Relaxed structures from a DFT study of an adlayer of atomic F on Co(0001)

They can include metastable forms and reference structures, such as a clean host or a free molecule. Learned potentials proposed many of the starting structures, and made any amorphous part.

A slab (Co64F, net moment 104.5 μB), relaxed in rev-vdW-DF2 with the first 32 atoms held:
65
Lattice="9.913 0 0 -4.9565 8.5849 0 0 0 20" pbc="T T F"
Co 0 1.431 6
Co 2.478 1.431 6
Co 4.957 1.431 6
Co 7.435 1.431 6
Co -1.239 3.577 6
Co 1.239 3.577 6
Co 3.717 3.577 6
Co 6.196 3.577 6
Co -2.478 5.723 6
Co 0 5.723 6
Co 2.478 5.723 6
Co 4.957 5.723 6
Co -3.717 7.87 6
Co -1.239 7.87 6
Co 1.239 7.87 6
Co 3.717 7.87 6
Co 1.239 0.715 8.001
Co 3.717 0.715 8.001
Co 6.196 0.715 8.001
Co 8.674 0.715 8.001
Co 0 2.862 8.001
Co 2.478 2.862 8.001
Co 4.957 2.862 8.001
Co 7.435 2.862 8.001
Co -1.239 5.008 8.001
Co 1.239 5.008 8.001
Co 3.717 5.008 8.001
Co 6.196 5.008 8.001
Co -2.478 7.154 8.001
Co 0 7.154 8.001
Co 2.478 7.154 8.001
Co 4.957 7.154 8.001
Co 0.01 1.425 10.039
Co 2.49 1.423 10.032
Co 4.967 1.431 10.04
Co 7.442 1.423 10.032
Co -1.229 3.574 10.033
Co 1.249 3.575 10.032
Co -2.473 5.713 10.041
Co 0.011 5.72 10.035
Co 2.493 5.715 10.043
Co -3.705 7.862 10.032
Co -1.228 7.862 10.034
Co 1.246 7.861 10.035
Co 3.724 7.861 10.033
Co 3.731 3.573 10.066
Co 6.202 3.572 10.066
Co 4.966 5.711 10.066
Co 1.248 0.71 11.976
Co 3.72 0.71 11.973
Co 6.207 0.708 11.974
Co 8.681 0.711 11.977
Co 2.451 2.839 11.967
Co 4.965 2.821 12.041
Co 7.476 2.837 11.969
Co 0.007 2.858 11.977
Co -1.227 5.002 11.974
Co 1.242 5.002 11.975
Co 3.694 5.022 12.042
Co 6.234 5.021 12.039
Co -2.471 7.154 11.974
Co 0.006 7.15 11.979
Co 2.484 7.155 11.976
Co 4.962 7.189 11.967
F 4.959 4.291 13.496

A slab (Co64F4, net moment 106.2 μB), relaxed in rev-vdW-DF2 with the first 32 atoms held:
68
Lattice="9.913 0 0 -4.9565 8.5849 0 0 0 20" pbc="T T F"
Co 0 1.431 6
Co 2.478 1.431 6
Co 4.957 1.431 6
Co 7.435 1.431 6
Co -1.239 3.577 6
Co 1.239 3.577 6
Co 3.717 3.577 6
Co 6.196 3.577 6
Co -2.478 5.723 6
Co 0 5.723 6
Co 2.478 5.723 6
Co 4.957 5.723 6
Co -3.717 7.87 6
Co -1.239 7.87 6
Co 1.239 7.87 6
Co 3.717 7.87 6
Co 1.239 0.715 8.001
Co 3.717 0.715 8.001
Co 6.196 0.715 8.001
Co 8.674 0.715 8.001
Co 0 2.862 8.001
Co 2.478 2.862 8.001
Co 4.957 2.862 8.001
Co 7.435 2.862 8.001
Co -1.239 5.008 8.001
Co 1.239 5.008 8.001
Co 3.717 5.008 8.001
Co 6.196 5.008 8.001
Co -2.478 7.154 8.001
Co 0 7.154 8.001
Co 2.478 7.154 8.001
Co 4.957 7.154 8.001
Co 0.006 1.427 10.034
Co 2.484 1.419 10.04
Co 4.963 1.427 10.034
Co 7.44 1.42 10.04
Co -1.227 3.576 10.041
Co 1.239 3.576 10.04
Co 3.73 3.576 10.041
Co 6.195 3.576 10.039
Co -2.472 5.72 10.034
Co 0.005 5.712 10.04
Co 2.485 5.72 10.034
Co 4.963 5.712 10.04
Co -3.705 7.868 10.041
Co -1.24 7.869 10.04
Co 1.251 7.869 10.041
Co 3.717 7.869 10.04
Co 2.482 2.861 11.926
Co 7.439 2.861 11.927
Co 0.004 7.154 11.926
Co 4.96 7.154 11.926
Co 1.225 0.724 12.014
Co 3.739 0.724 12.013
Co 6.182 0.724 12.014
Co 8.695 0.724 12.013
Co 0.005 2.84 12.015
Co 4.961 2.839 12.015
Co -1.253 5.017 12.014
Co 1.26 5.017 12.013
Co 3.703 5.017 12.014
Co 6.216 5.016 12.013
Co -2.474 7.132 12.015
Co 2.483 7.131 12.015
F 2.476 0.001 13.483
F 7.432 0.003 13.483
F -0.002 4.293 13.483
F 4.956 4.294 13.482

A slab (Co64F4, net moment 106.5 μB), relaxed in rev-vdW-DF2 with the first 32 atoms held:
68
Lattice="9.913 0 0 -4.9565 8.5849 0 0 0 20" pbc="T T F"
Co 0 1.431 6
Co 2.478 1.431 6
Co 4.957 1.431 6
Co 7.435 1.431 6
Co -1.239 3.577 6
Co 1.239 3.577 6
Co 3.717 3.577 6
Co 6.196 3.577 6
Co -2.478 5.723 6
Co 0 5.723 6
Co 2.478 5.723 6
Co 4.957 5.723 6
Co -3.717 7.87 6
Co -1.239 7.87 6
Co 1.239 7.87 6
Co 3.717 7.87 6
Co 1.239 0.715 8.001
Co 3.717 0.715 8.001
Co 6.196 0.715 8.001
Co 8.674 0.715 8.001
Co 0 2.862 8.001
Co 2.478 2.862 8.001
Co 4.957 2.862 8.001
Co 7.435 2.862 8.001
Co -1.239 5.008 8.001
Co 1.239 5.008 8.001
Co 3.717 5.008 8.001
Co 6.196 5.008 8.001
Co -2.478 7.154 8.001
Co 0 7.154 8.001
Co 2.478 7.154 8.001
Co 4.957 7.154 8.001
Co -0.005 1.426 10.028
Co 2.493 1.422 10.024
Co -1.243 3.566 10.025
Co 1.244 3.572 10.01
Co 3.722 3.582 10.028
Co 6.204 3.576 10.04
Co -2.482 5.723 10.039
Co 0.007 5.736 10.034
Co 2.491 5.723 10.037
Co 4.96 5.718 10.042
Co -3.716 7.859 10.037
Co 4.964 1.411 10.064
Co 7.431 1.421 10.064
Co -1.228 7.864 10.063
Co 1.236 7.871 10.084
Co 3.719 7.87 10.057
Co 1.221 0.737 11.937
Co 4.93 2.849 11.941
Co 0.038 2.885 11.946
Co 2.484 2.86 11.949
Co -1.23 4.979 11.936
Co 1.243 4.97 11.94
Co 8.747 0.713 12.022
Co 3.685 0.774 12.026
Co 7.439 2.922 12.008
Co 3.686 4.98 12.014
Co 6.238 4.983 12.015
Co -2.496 7.15 11.984
Co 2.495 7.119 11.988
Co 4.957 7.198 12.004
Co 6.182 0.754 12.094
Co -0.009 7.083 12.089
F 4.973 5.727 13.442
F 7.584 1.543 13.459
F 1.336 7.759 13.474
F -1.389 7.922 13.467

A slab (Co64F4, net moment 106.2 μB), relaxed in rev-vdW-DF2 with the first 32 atoms held:
68
Lattice="9.913 0 0 -4.9565 8.5849 0 0 0 20" pbc="T T F"
Co 0 1.431 6
Co 2.478 1.431 6
Co 4.957 1.431 6
Co 7.435 1.431 6
Co -1.239 3.577 6
Co 1.239 3.577 6
Co 3.717 3.577 6
Co 6.196 3.577 6
Co -2.478 5.723 6
Co 0 5.723 6
Co 2.478 5.723 6
Co 4.957 5.723 6
Co -3.717 7.87 6
Co -1.239 7.87 6
Co 1.239 7.87 6
Co 3.717 7.87 6
Co 1.239 0.715 8.001
Co 3.717 0.715 8.001
Co 6.196 0.715 8.001
Co 8.674 0.715 8.001
Co 0 2.862 8.001
Co 2.478 2.862 8.001
Co 4.957 2.862 8.001
Co 7.435 2.862 8.001
Co -1.239 5.008 8.001
Co 1.239 5.008 8.001
Co 3.717 5.008 8.001
Co 6.196 5.008 8.001
Co -2.478 7.154 8.001
Co 0 7.154 8.001
Co 2.478 7.154 8.001
Co 4.957 7.154 8.001
Co -0.001 1.429 10.038
Co 2.493 1.434 10.021
Co 4.958 1.421 10.037
Co -1.238 3.567 10.037
Co 3.716 3.575 10.038
Co 6.211 3.58 10.021
Co -2.48 5.721 10.038
Co 0.015 5.726 10.021
Co 2.48 5.714 10.037
Co -3.716 7.86 10.037
Co 1.238 7.867 10.038
Co 3.732 7.872 10.021
Co 7.434 1.424 10.055
Co 1.239 3.57 10.055
Co 4.957 5.716 10.055
Co -1.239 7.862 10.055
Co 1.269 0.73 11.927
Co 4.987 2.876 11.927
Co -1.208 5.022 11.927
Co 2.509 7.169 11.927
Co 3.701 0.731 12.018
Co 6.189 0.709 11.998
Co 8.686 0.686 12.018
Co 2.491 2.833 12.018
Co -0.006 2.856 11.998
Co 7.419 2.877 12.017
Co 1.223 5.024 12.017
Co 3.711 5.001 11.998
Co 6.208 4.979 12.018
Co -2.484 7.147 11.998
Co 0.013 7.125 12.018
Co 4.94 7.17 12.018
F 8.665 2.143 13.486
F 2.472 4.289 13.485
F 6.189 6.433 13.485
F -0.006 8.579 13.485

A slab (Co64F4, net moment 106.4 μB), relaxed in rev-vdW-DF2 with the first 32 atoms held:
68
Lattice="9.913 0 0 -4.9565 8.5849 0 0 0 20" pbc="T T F"
Co 0 1.431 6
Co 2.478 1.431 6
Co 4.957 1.431 6
Co 7.435 1.431 6
Co -1.239 3.577 6
Co 1.239 3.577 6
Co 3.717 3.577 6
Co 6.196 3.577 6
Co -2.478 5.723 6
Co 0 5.723 6
Co 2.478 5.723 6
Co 4.957 5.723 6
Co -3.717 7.87 6
Co -1.239 7.87 6
Co 1.239 7.87 6
Co 3.717 7.87 6
Co 1.239 0.715 8.001
Co 3.717 0.715 8.001
Co 6.196 0.715 8.001
Co 8.674 0.715 8.001
Co 0 2.862 8.001
Co 2.478 2.862 8.001
Co 4.957 2.862 8.001
Co 7.435 2.862 8.001
Co -1.239 5.008 8.001
Co 1.239 5.008 8.001
Co 3.717 5.008 8.001
Co 6.196 5.008 8.001
Co -2.478 7.154 8.001
Co 0 7.154 8.001
Co 2.478 7.154 8.001
Co 4.957 7.154 8.001
Co 0.006 1.443 10.026
Co 2.482 1.439 10.018
Co 4.966 1.431 10.042
Co 7.434 1.429 10.038
Co 3.723 3.577 10.046
Co -2.47 5.712 10.036
Co 4.959 5.72 10.041
Co -3.724 7.86 10.028
Co -1.227 7.86 10.018
Co 1.237 7.871 10.03
Co 3.726 7.859 10.023
Co -1.23 3.577 10.057
Co 1.243 3.584 10.065
Co 6.203 3.579 10.056
Co 0.013 5.716 10.06
Co 2.475 5.71 10.053
Co 1.243 0.682 11.94
Co 3.69 0.701 11.935
Co 8.7 0.7 11.938
Co -2.479 7.188 11.933
Co 2.479 7.189 11.935
Co 6.205 0.691 12.022
Co -0.034 2.803 12.018
Co 2.522 2.82 12.003
Co 4.933 2.83 12.001
Co 7.461 2.861 12.015
Co -1.301 5.003 12.011
Co 3.71 5.005 11.995
Co 6.237 5.016 12.003
Co -0.008 7.21 12.003
Co 4.947 7.194 12.022
Co 1.286 5.032 12.088
F -0.103 5.799 13.449
F 6.18 2.165 13.481
F 1.258 3.422 13.455
F 4.972 5.691 13.453

A slab (Co64F6, net moment 107.2 μB), relaxed in rev-vdW-DF2 with the first 32 atoms held:
70
Lattice="9.913 0 0 -4.9565 8.5849 0 0 0 20" pbc="T T F"
Co 0 1.431 6
Co 2.478 1.431 6
Co 4.957 1.431 6
Co 7.435 1.431 6
Co -1.239 3.577 6
Co 1.239 3.577 6
Co 3.717 3.577 6
Co 6.196 3.577 6
Co -2.478 5.723 6
Co 0 5.723 6
Co 2.478 5.723 6
Co 4.957 5.723 6
Co -3.717 7.87 6
Co -1.239 7.87 6
Co 1.239 7.87 6
Co 3.717 7.87 6
Co 1.239 0.715 8.001
Co 3.717 0.715 8.001
Co 6.196 0.715 8.001
Co 8.674 0.715 8.001
Co 0 2.862 8.001
Co 2.478 2.862 8.001
Co 4.957 2.862 8.001
Co 7.435 2.862 8.001
Co -1.239 5.008 8.001
Co 1.239 5.008 8.001
Co 3.717 5.008 8.001
Co 6.196 5.008 8.001
Co -2.478 7.154 8.001
Co 0 7.154 8.001
Co 2.478 7.154 8.001
Co 4.957 7.154 8.001
Co -0.006 1.429 10.026
Co 2.477 1.42 10.011
Co 4.967 1.424 10.029
Co 7.429 1.42 10.045
Co -1.247 3.576 10.03
Co 1.227 3.584 10.018
Co 3.726 3.584 10.011
Co 6.197 3.583 10.037
Co -0.003 5.731 10.03
Co 2.476 5.729 10.026
Co -1.244 7.865 10.036
Co 1.246 7.88 10.045
Co 3.713 7.872 10.041
Co -2.487 5.728 10.051
Co 4.958 5.724 10.069
Co -3.717 7.868 10.07
Co 2.475 2.863 11.889
Co 3.707 0.749 11.964
Co 8.736 0.71 12.001
Co 1.229 0.763 12.002
Co 0.028 2.865 11.982
Co 4.922 2.852 11.965
Co 7.434 2.882 11.96
Co -1.232 5.003 11.974
Co 1.248 4.981 11.982
Co 3.67 4.992 12.002
Co -0.019 7.143 11.959
Co 2.513 7.102 12.001
Co 4.91 7.18 12.013
Co 6.157 0.737 12.066
Co 6.217 4.961 12.077
Co -2.428 7.157 12.078
F 7.544 1.528 13.435
F 1.209 7.725 13.435
F 2.519 0.204 13.477
F 4.798 4.154 13.477
F -0.008 4.296 13.472
F 6.104 6.49 13.457

A slab (Co64F6, net moment 107.6 μB), relaxed in rev-vdW-DF2 with the first 32 atoms held:
70
Lattice="9.913 0 0 -4.9565 8.5849 0 0 0 20" pbc="T T F"
Co 0 1.431 6
Co 2.478 1.431 6
Co 4.957 1.431 6
Co 7.435 1.431 6
Co -1.239 3.577 6
Co 1.239 3.577 6
Co 3.717 3.577 6
Co 6.196 3.577 6
Co -2.478 5.723 6
Co 0 5.723 6
Co 2.478 5.723 6
Co 4.957 5.723 6
Co -3.717 7.87 6
Co -1.239 7.87 6
Co 1.239 7.87 6
Co 3.717 7.87 6
Co 1.239 0.715 8.001
Co 3.717 0.715 8.001
Co 6.196 0.715 8.001
Co 8.674 0.715 8.001
Co 0 2.862 8.001
Co 2.478 2.862 8.001
Co 4.957 2.862 8.001
Co 7.435 2.862 8.001
Co -1.239 5.008 8.001
Co 1.239 5.008 8.001
Co 3.717 5.008 8.001
Co 6.196 5.008 8.001
Co -2.478 7.154 8.001
Co 0 7.154 8.001
Co 2.478 7.154 8.001
Co 4.957 7.154 8.001
Co -0.002 1.431 10.025
Co 2.476 1.418 10.014
Co -1.244 3.575 10.039
Co 1.234 3.58 10.023
Co 3.727 3.585 10.014
Co 6.194 3.58 10.037
Co -2.48 5.724 10.042
Co -0.001 5.728 10.039
Co 2.477 5.725 10.025
Co -1.243 7.869 10.037
Co 4.97 1.423 10.06
Co 7.424 1.422 10.061
Co 4.96 5.735 10.052
Co -3.726 7.86 10.052
Co 1.241 7.883 10.061
Co 3.723 7.866 10.057
Co 2.48 2.861 11.907
Co 3.687 0.729 11.971
Co 8.707 0.727 11.976
Co 1.247 0.761 11.975
Co 0.033 2.853 11.986
Co 4.929 2.88 11.971
Co 7.434 2.905 11.982
Co -1.258 5.019 12.002
Co 1.263 4.983 11.985
Co 3.682 4.978 11.974
Co 6.234 4.961 12.002
Co -2.419 7.144 12.002
Co -0.038 7.133 11.982
Co 2.485 7.119 11.976
Co 4.912 7.179 12.085
Co 6.201 0.712 12.174
F 4.942 5.58 13.438
F -3.601 7.953 13.438
F 4.777 1.534 13.474
F 7.637 1.555 13.469
F 0 4.291 13.46
F 1.232 7.631 13.469

A slab (Co64F6, net moment 107.2 μB), relaxed in rev-vdW-DF2 with the first 32 atoms held:
70
Lattice="9.913 0 0 -4.9565 8.5849 0 0 0 20" pbc="T T F"
Co 0 1.431 6
Co 2.478 1.431 6
Co 4.957 1.431 6
Co 7.435 1.431 6
Co -1.239 3.577 6
Co 1.239 3.577 6
Co 3.717 3.577 6
Co 6.196 3.577 6
Co -2.478 5.723 6
Co 0 5.723 6
Co 2.478 5.723 6
Co 4.957 5.723 6
Co -3.717 7.87 6
Co -1.239 7.87 6
Co 1.239 7.87 6
Co 3.717 7.87 6
Co 1.239 0.715 8.001
Co 3.717 0.715 8.001
Co 6.196 0.715 8.001
Co 8.674 0.715 8.001
Co 0 2.862 8.001
Co 2.478 2.862 8.001
Co 4.957 2.862 8.001
Co 7.435 2.862 8.001
Co -1.239 5.008 8.001
Co 1.239 5.008 8.001
Co 3.717 5.008 8.001
Co 6.196 5.008 8.001
Co -2.478 7.154 8.001
Co 0 7.154 8.001
Co 2.478 7.154 8.001
Co 4.957 7.154 8.001
Co -0.003 1.432 10.039
Co 2.473 1.435 10.023
Co 4.954 1.433 10.03
Co 7.429 1.43 10.043
Co 1.229 3.57 10.043
Co 3.723 3.579 10.021
Co 6.194 3.579 10.023
Co -2.481 5.724 10.039
Co -0.005 5.728 10.023
Co 2.475 5.725 10.03
Co 4.95 5.722 10.043
Co -1.249 7.862 10.043
Co 1.244 7.871 10.021
Co 3.716 7.871 10.023
Co -1.238 3.57 10.063
Co -3.717 7.862 10.063
Co 1.254 0.746 11.98
Co 3.703 0.717 11.958
Co 6.165 0.744 11.982
Co 8.711 0.697 11.978
Co 4.981 2.845 11.992
Co 2.469 2.861 11.96
Co 7.389 2.862 12.001
Co -1.225 5.038 11.98
Co 1.225 5.01 11.958
Co 3.687 5.037 11.982
Co 6.233 4.989 11.978
Co 2.503 7.138 11.992
Co -0.01 7.154 11.959
Co 4.911 7.154 12.001
Co 0.025 2.852 12.104
Co -2.453 7.145 12.104
F 3.714 3.587 13.424
F 1.235 7.879 13.424
F 2.509 0.144 13.485
F 8.537 2.045 13.47
F 0.03 4.436 13.485
F 6.059 6.338 13.47

A slab (Co64F6, net moment 107.4 μB), relaxed in rev-vdW-DF2 with the first 32 atoms held:
70
Lattice="9.913 0 0 -4.9565 8.5849 0 0 0 20" pbc="T T F"
Co 0 1.431 6
Co 2.478 1.431 6
Co 4.957 1.431 6
Co 7.435 1.431 6
Co -1.239 3.577 6
Co 1.239 3.577 6
Co 3.717 3.577 6
Co 6.196 3.577 6
Co -2.478 5.723 6
Co 0 5.723 6
Co 2.478 5.723 6
Co 4.957 5.723 6
Co -3.717 7.87 6
Co -1.239 7.87 6
Co 1.239 7.87 6
Co 3.717 7.87 6
Co 1.239 0.715 8.001
Co 3.717 0.715 8.001
Co 6.196 0.715 8.001
Co 8.674 0.715 8.001
Co 0 2.862 8.001
Co 2.478 2.862 8.001
Co 4.957 2.862 8.001
Co 7.435 2.862 8.001
Co -1.239 5.008 8.001
Co 1.239 5.008 8.001
Co 3.717 5.008 8.001
Co 6.196 5.008 8.001
Co -2.478 7.154 8.001
Co 0 7.154 8.001
Co 2.478 7.154 8.001
Co 4.957 7.154 8.001
Co -0.001 1.429 10.02
Co 2.482 1.418 10.032
Co -1.243 3.574 10.043
Co 1.231 3.578 10.022
Co 3.728 3.584 10.015
Co 6.193 3.578 10.038
Co -2.48 5.721 10.027
Co -0.002 5.728 10.033
Co 2.479 5.723 10.031
Co 4.96 5.723 10.033
Co -3.726 7.866 10.045
Co -1.24 7.873 10.049
Co 3.713 7.872 10.038
Co 4.963 1.419 10.068
Co 7.425 1.423 10.064
Co 1.242 7.887 10.06
Co 2.481 2.885 11.908
Co 1.232 0.723 11.995
Co 3.659 0.724 12.05
Co 8.734 0.707 11.988
Co 0.04 2.848 11.99
Co 4.93 2.882 11.969
Co 7.433 2.911 11.981
Co -1.253 5.023 11.996
Co 1.261 4.982 11.982
Co 3.69 4.985 11.986
Co 6.231 4.986 12.001
Co -2.444 7.141 11.984
Co -0.009 7.124 11.973
Co 2.475 7.121 11.977
Co 4.924 7.183 11.986
Co 6.203 0.711 12.17
F 4.973 5.737 13.427
F 4.843 1.589 13.486
F 7.654 1.557 13.455
F -0.01 4.285 13.461
F 1.229 7.638 13.479
F -2.612 8.485 13.496

A slab (Co64F8, net moment 108.1 μB), relaxed in rev-vdW-DF2 with the first 32 atoms held:
72
Lattice="9.913 0 0 -4.9565 8.5849 0 0 0 20" pbc="T T F"
Co 0 1.431 6
Co 2.478 1.431 6
Co 4.957 1.431 6
Co 7.435 1.431 6
Co -1.239 3.577 6
Co 1.239 3.577 6
Co 3.717 3.577 6
Co 6.196 3.577 6
Co -2.478 5.723 6
Co 0 5.723 6
Co 2.478 5.723 6
Co 4.957 5.723 6
Co -3.717 7.87 6
Co -1.239 7.87 6
Co 1.239 7.87 6
Co 3.717 7.87 6
Co 1.239 0.715 8.001
Co 3.717 0.715 8.001
Co 6.196 0.715 8.001
Co 8.674 0.715 8.001
Co 0 2.862 8.001
Co 2.478 2.862 8.001
Co 4.957 2.862 8.001
Co 7.435 2.862 8.001
Co -1.239 5.008 8.001
Co 1.239 5.008 8.001
Co 3.717 5.008 8.001
Co 6.196 5.008 8.001
Co -2.478 7.154 8.001
Co 0 7.154 8.001
Co 2.478 7.154 8.001
Co 4.957 7.154 8.001
Co -0.002 1.442 10.036
Co 2.482 1.426 10.001
Co 4.953 1.431 9.998
Co 7.426 1.427 9.999
Co -1.232 3.573 10.042
Co 1.227 3.573 10.043
Co 3.714 3.586 10.022
Co 6.196 3.587 10.021
Co -2.488 5.719 10.037
Co -0.002 5.744 10.026
Co 2.483 5.72 10.036
Co -3.726 7.861 10.034
Co -1.238 7.864 10.026
Co 1.234 7.865 10.026
Co 3.721 7.862 10.033
Co 4.954 5.721 10.126
Co 1.223 0.727 11.937
Co 8.687 0.729 11.935
Co 3.712 0.767 11.94
Co 6.198 0.766 11.936
Co 2.483 2.847 11.948
Co 4.957 2.827 11.943
Co 7.431 2.845 11.948
Co -1.224 4.995 11.946
Co 1.224 4.997 11.945
Co -2.496 7.144 11.988
Co -0.003 7.14 12.046
Co 2.496 7.145 11.988
Co 3.648 4.96 12.105
Co 6.265 4.961 12.104
Co 4.956 7.226 12.122
Co 0 2.872 12.258
F -1.306 8.02 13.408
F 1.311 8.018 13.405
F 1.444 2.018 13.492
F 8.463 2.018 13.494
F 4.954 4.056 13.472
F 0 4.543 13.51
F -3.63 6.456 13.496
F 3.626 6.452 13.495

A slab (Co64F8, net moment 108.3 μB), relaxed in rev-vdW-DF2 with the first 32 atoms held:
72
Lattice="9.913 0 0 -4.9565 8.5849 0 0 0 20" pbc="T T F"
Co 0 1.431 6
Co 2.478 1.431 6
Co 4.957 1.431 6
Co 7.435 1.431 6
Co -1.239 3.577 6
Co 1.239 3.577 6
Co 3.717 3.577 6
Co 6.196 3.577 6
Co -2.478 5.723 6
Co 0 5.723 6
Co 2.478 5.723 6
Co 4.957 5.723 6
Co -3.717 7.87 6
Co -1.239 7.87 6
Co 1.239 7.87 6
Co 3.717 7.87 6
Co 1.239 0.715 8.001
Co 3.717 0.715 8.001
Co 6.196 0.715 8.001
Co 8.674 0.715 8.001
Co 0 2.862 8.001
Co 2.478 2.862 8.001
Co 4.957 2.862 8.001
Co 7.435 2.862 8.001
Co -1.239 5.008 8.001
Co 1.239 5.008 8.001
Co 3.717 5.008 8.001
Co 6.196 5.008 8.001
Co -2.478 7.154 8.001
Co 0 7.154 8.001
Co 2.478 7.154 8.001
Co 4.957 7.154 8.001
Co -0.005 1.422 10.048
Co 2.468 1.42 10.049
Co 4.947 1.428 10.045
Co 7.441 1.429 10.017
Co -1.237 3.587 10.034
Co 1.237 3.583 10.001
Co 3.712 3.586 10.011
Co 6.19 3.581 10.025
Co -0.008 5.724 10.018
Co 2.47 5.726 10.005
Co 4.964 5.74 10.05
Co -1.234 7.872 10.039
Co 1.234 7.865 10.028
Co -2.477 5.72 10.052
Co -3.735 7.871 10.066
Co 3.735 7.878 10.075
Co 0.03 2.865 11.928
Co 4.947 2.856 11.95
Co 3.676 4.998 11.938
Co 2.475 7.148 11.932
Co -2.475 7.178 11.942
Co 6.212 0.723 11.959
Co 2.482 2.893 11.951
Co 7.408 2.851 11.953
Co -1.263 4.993 12.043
Co 1.28 4.989 11.958
Co 6.222 4.963 12.041
Co 0.002 7.162 12.018
Co 1.275 0.724 12.059
Co 3.721 0.715 12.093
Co 8.615 0.762 12.074
Co 4.965 7.132 12.185
F 0.113 5.641 13.437
F 5.099 0.004 13.477
F 0.01 1.632 13.455
F 3.674 2.312 13.457
F 7.467 4.13 13.5
F 4.853 5.47 13.46
F -3.486 7.843 13.505
F 3.478 7.868 13.475

A slab (Co64F8, net moment 107.9 μB), relaxed in rev-vdW-DF2 with the first 32 atoms held:
72
Lattice="9.913 0 0 -4.9565 8.5849 0 0 0 20" pbc="T T F"
Co 0 1.431 6
Co 2.478 1.431 6
Co 4.957 1.431 6
Co 7.435 1.431 6
Co -1.239 3.577 6
Co 1.239 3.577 6
Co 3.717 3.577 6
Co 6.196 3.577 6
Co -2.478 5.723 6
Co 0 5.723 6
Co 2.478 5.723 6
Co 4.957 5.723 6
Co -3.717 7.87 6
Co -1.239 7.87 6
Co 1.239 7.87 6
Co 3.717 7.87 6
Co 1.239 0.715 8.001
Co 3.717 0.715 8.001
Co 6.196 0.715 8.001
Co 8.674 0.715 8.001
Co 0 2.862 8.001
Co 2.478 2.862 8.001
Co 4.957 2.862 8.001
Co 7.435 2.862 8.001
Co -1.239 5.008 8.001
Co 1.239 5.008 8.001
Co 3.717 5.008 8.001
Co 6.196 5.008 8.001
Co -2.478 7.154 8.001
Co 0 7.154 8.001
Co 2.478 7.154 8.001
Co 4.957 7.154 8.001
Co 0.013 1.435 10.044
Co 2.472 1.422 10.047
Co 4.951 1.436 9.99
Co 7.425 1.44 10.016
Co 1.229 3.585 10.018
Co 3.715 3.587 10.019
Co -2.486 5.721 10.031
Co -0.006 5.728 10.025
Co 2.479 5.734 10.046
Co -3.723 7.873 10.02
Co -1.226 7.863 10.037
Co 1.235 7.862 10.03
Co 3.711 7.873 10.013
Co -1.245 3.576 10.067
Co 6.197 3.581 10.053
Co 4.951 5.713 10.05
Co 8.692 0.721 11.926
Co 6.171 0.763 11.931
Co 2.478 2.892 11.938
Co -2.5 7.166 11.944
Co 3.736 0.722 11.962
Co 0.016 2.841 12.038
Co 4.931 2.81 11.96
Co -1.244 5.028 12.011
Co 1.254 4.981 11.95
Co 6.216 5.029 12.046
Co 2.523 7.178 12.023
Co 4.96 7.182 11.956
Co 1.262 0.677 12.11
Co 7.431 2.83 12.07
Co 3.67 5.017 12.08
Co -0.005 7.153 12.05
F 4.82 4.083 13.449
F 0.116 5.621 13.444
F 1.257 8.064 13.425
F 8.605 1.923 13.477
F 1.372 2.275 13.466
F -2.457 4.363 13.485
F 3.805 6.585 13.489
F -2.304 8.463 13.472

A slab (Co64F8, net moment 108.6 μB), relaxed in rev-vdW-DF2 with the first 32 atoms held:
72
Lattice="9.913 0 0 -4.9565 8.5849 0 0 0 20" pbc="T T F"
Co 0 1.431 6
Co 2.478 1.431 6
Co 4.957 1.431 6
Co 7.435 1.431 6
Co -1.239 3.577 6
Co 1.239 3.577 6
Co 3.717 3.577 6
Co 6.196 3.577 6
Co -2.478 5.723 6
Co 0 5.723 6
Co 2.478 5.723 6
Co 4.957 5.723 6
Co -3.717 7.87 6
Co -1.239 7.87 6
Co 1.239 7.87 6
Co 3.717 7.87 6
Co 1.239 0.715 8.001
Co 3.717 0.715 8.001
Co 6.196 0.715 8.001
Co 8.674 0.715 8.001
Co 0 2.862 8.001
Co 2.478 2.862 8.001
Co 4.957 2.862 8.001
Co 7.435 2.862 8.001
Co -1.239 5.008 8.001
Co 1.239 5.008 8.001
Co 3.717 5.008 8.001
Co 6.196 5.008 8.001
Co -2.478 7.154 8.001
Co 0 7.154 8.001
Co 2.478 7.154 8.001
Co 4.957 7.154 8.001
Co 2.461 1.423 10.046
Co 4.953 1.428 10.015
Co 7.446 1.432 10.041
Co -1.246 3.58 10.037
Co 1.239 3.586 10.026
Co 3.717 3.579 10.004
Co 6.196 3.574 10.047
Co -2.477 5.724 10.021
Co 0.004 5.717 10.031
Co 4.951 5.737 10.03
Co -1.235 7.864 10.007
Co 1.244 7.861 10.031
Co 0.003 1.419 10.062
Co 2.47 5.724 10.052
Co -3.735 7.887 10.073
Co 3.714 7.865 10.073
Co -0.003 2.878 11.938
Co 2.505 2.879 11.944
Co -2.473 7.16 11.926
Co 3.754 0.686 11.951
Co 6.169 0.701 11.954
Co 8.646 0.762 12.045
Co 4.946 2.87 11.963
Co 1.223 4.945 12.048
Co -1.267 5.006 12.008
Co 3.769 4.958 11.96
Co 6.176 5.023 11.964
Co -0.023 7.208 11.97
Co 2.447 7.176 12.037
Co 7.43 2.869 12.081
Co 4.975 7.107 12.072
Co 1.263 0.743 12.192
F 2.742 1.569 13.448
F 2.575 5.51 13.423
F -0.074 5.859 13.43
F -0.072 1.686 13.492
F 6.065 2.031 13.451
F 7.343 4.407 13.477
F -3.552 7.683 13.487
F 3.647 7.899 13.452
